Relaxed structures: Fm-3m RbCl(100) on Cmce P(010)

4 cells of RbCl(100) on 6 of P(010), with [001] along [100]; the film is strained by +2.6% and +0.3% in the plane and −0.1% along its normal. The learned potential PET-MAD placed the film on the substrate, for up to three pairs of terminations. DFT then relaxed up to 6 Å on each side of the interface, with the rest of the substrate held and the rest of the film rigid, and the same atoms of each slab alone.

The interface (24 Cl, 120 P and 24 Rb atoms), relaxed in r2SCAN+rVV10:
168
Lattice="6.5743 0 0 0 13.451 0 0 0 57.6" pbc="T T F"
P 3.279 0.436 7.195
P 6.566 0.436 7.195
P 1.636 1.893 7.202
P 4.923 1.893 7.202
P 3.279 4.92 7.195
P 6.566 4.92 7.195
P 1.636 6.376 7.202
P 4.923 6.376 7.202
P 3.279 9.404 7.195
P 6.566 9.404 7.195
P 1.636 10.86 7.202
P 4.923 10.86 7.202
P 1.636 2.674 9.292
P 4.923 2.674 9.292
P 3.278 4.137 9.287
P 6.565 4.137 9.287
P 1.636 7.158 9.292
P 4.923 7.158 9.292
P 3.278 8.621 9.287
P 6.565 8.621 9.287
P 1.636 11.642 9.292
P 4.923 11.642 9.292
P 3.278 13.105 9.287
P 6.565 13.105 9.287
P 1.644 0.387 12.507
P 4.931 0.387 12.507
P 0 1.855 12.507
P 3.287 1.855 12.507
P 1.644 4.871 12.507
P 4.931 4.871 12.507
P 0 6.339 12.507
P 3.287 6.339 12.507
P 1.644 9.354 12.507
P 4.931 9.354 12.507
P 0 10.822 12.507
P 3.287 10.822 12.507
P 0 2.629 14.618
P 3.287 2.629 14.618
P 1.644 4.097 14.618
P 4.931 4.097 14.618
P 0 7.112 14.618
P 3.287 7.112 14.618
P 1.644 8.58 14.618
P 4.931 8.58 14.618
P 0 11.596 14.618
P 3.287 11.596 14.618
P 1.644 13.064 14.618
P 4.931 13.064 14.618
P 0 0.387 17.837
P 3.287 0.387 17.837
P 1.644 1.855 17.837
P 4.931 1.855 17.837
P 0 4.871 17.837
P 3.287 4.871 17.837
P 1.644 6.339 17.837
P 4.931 6.339 17.837
P 0 9.354 17.837
P 3.287 9.354 17.837
P 1.644 10.822 17.837
P 4.931 10.822 17.837
P 1.644 2.629 19.948
P 4.931 2.629 19.948
P 0 4.097 19.948
P 3.287 4.097 19.948
P 1.644 7.112 19.948
P 4.931 7.112 19.948
P 0 8.58 19.948
P 3.287 8.58 19.948
P 1.644 11.596 19.948
P 4.931 11.596 19.948
P 0 13.064 19.948
P 3.287 13.064 19.948
P 1.644 0.387 23.166
P 4.931 0.387 23.166
P 0 1.855 23.166
P 3.287 1.855 23.166
P 1.644 4.871 23.166
P 4.931 4.871 23.166
P 0 6.339 23.166
P 3.287 6.339 23.166
P 1.644 9.354 23.166
P 4.931 9.354 23.166
P 0 10.822 23.166
P 3.287 10.822 23.166
P 0 2.629 25.277
P 3.287 2.629 25.277
P 1.644 4.097 25.277
P 4.931 4.097 25.277
P 0 7.112 25.277
P 3.287 7.112 25.277
P 1.644 8.58 25.277
P 4.931 8.58 25.277
P 0 11.596 25.277
P 3.287 11.596 25.277
P 1.644 13.064 25.277
P 4.931 13.064 25.277
P -0.001 0.327 28.514
P 3.299 0.334 28.491
P 1.646 1.796 28.5
P 4.941 1.812 28.518
P 0.006 4.804 28.496
P 3.291 4.809 28.5
P 1.648 6.285 28.492
P 4.936 6.279 28.496
P 0.009 9.291 28.503
P 3.287 9.278 28.52
P 1.653 10.763 28.511
P 4.931 10.755 28.485
P 1.644 2.57 30.611
P 4.944 2.578 30.639
P 3.29 4.037 30.613
P 0.013 4.058 30.62
P 1.642 7.03 30.616
P 4.937 7.053 30.608
P 0.011 8.518 30.616
P 3.284 8.511 30.641
P 4.923 11.517 30.599
P 1.66 11.552 30.618
P 3.306 13.02 30.604
P 6.568 12.987 30.62
Rb 5.662 0.533 34.014
Cl 5.658 3.87 34.047
Rb 2.457 10.567 34.023
Cl 2.373 0.493 34.055
Rb 2.374 3.873 34.098
Cl 2.457 7.234 34.051
Rb 5.741 7.232 34.104
Cl 5.747 10.608 34.059
Rb 2.401 0.489 37.29
Cl 5.688 0.513 37.286
Cl 2.401 3.871 37.31
Rb 5.688 3.856 37.306
Rb 2.427 7.237 37.309
Cl 5.713 7.223 37.313
Cl 2.428 10.581 37.29
Rb 5.715 10.607 37.293
Cl 2.413 0.502 40.565
Rb 5.7 0.502 40.565
Rb 2.413 3.865 40.565
Cl 5.7 3.865 40.565
Cl 2.413 7.227 40.565
Rb 5.7 7.227 40.565
Rb 2.413 10.59 40.565
Cl 5.7 10.59 40.565
Rb 2.413 0.502 43.839
Cl 5.7 0.502 43.839
Cl 2.413 3.865 43.839
Rb 5.7 3.865 43.839
Rb 2.413 7.227 43.839
Cl 5.7 7.227 43.839
Cl 2.413 10.59 43.839
Rb 5.7 10.59 43.839
Cl 2.409 0.501 47.122
Rb 5.712 0.511 47.117
Rb 2.425 3.874 47.117
Cl 5.696 3.864 47.122
Cl 2.409 7.226 47.122
Rb 5.712 7.237 47.117
Rb 2.425 10.599 47.117
Cl 5.696 10.589 47.122
Rb 2.414 0.503 50.373
Cl 5.7 0.5 50.377
Cl 2.413 3.863 50.377
Rb 5.701 3.865 50.373
Rb 2.414 7.228 50.373
Cl 5.7 7.226 50.377
Cl 2.413 10.589 50.377
Rb 5.701 10.591 50.373

The strained slab of Fm-3m RbCl(100) alone (24 Cl and 24 Rb atoms), relaxed in r2SCAN+rVV10:
48
Lattice="6.5743 0 0 0 13.451 0 0 0 30.24" pbc="T T F"
Cl 2.394 0.502 6.947
Rb 2.405 3.867 6.948
Cl 5.689 3.87 6.947
Cl 5.682 10.594 6.948
Rb 5.68 0.499 6.963
Cl 2.399 7.224 6.954
Rb 5.689 7.227 6.96
Rb 2.396 10.589 6.956
Rb 2.394 0.506 10.196
Cl 5.681 0.498 10.194
Cl 2.409 3.861 10.193
Rb 5.704 3.861 10.198
Rb 2.399 7.222 10.202
Cl 5.688 7.226 10.195
Cl 2.399 10.589 10.194
Rb 5.683 10.586 10.2
Cl 2.409 0.498 13.481
Rb 5.696 0.498 13.481
Rb 2.409 3.861 13.481
Cl 5.696 3.861 13.481
Cl 2.409 7.224 13.481
Rb 5.696 7.224 13.481
Rb 2.409 10.587 13.481
Cl 5.696 10.587 13.481
Rb 2.409 0.498 16.755
Cl 5.696 0.498 16.755
Cl 2.409 3.861 16.755
Rb 5.696 3.861 16.755
Rb 2.409 7.224 16.755
Cl 5.696 7.224 16.755
Cl 2.409 10.587 16.755
Rb 5.696 10.587 16.755
Cl 2.405 0.497 20.039
Rb 5.708 0.507 20.034
Rb 2.42 3.87 20.034
Cl 5.692 3.86 20.039
Cl 2.405 7.223 20.039
Rb 5.708 7.233 20.034
Rb 2.42 10.596 20.034
Cl 5.692 10.585 20.039
Rb 2.409 0.499 23.289
Cl 5.696 0.497 23.293
Cl 2.409 3.86 23.293
Rb 5.697 3.862 23.289
Rb 2.409 7.225 23.289
Cl 5.696 7.223 23.293
Cl 2.409 10.585 23.293
Rb 5.697 10.587 23.289
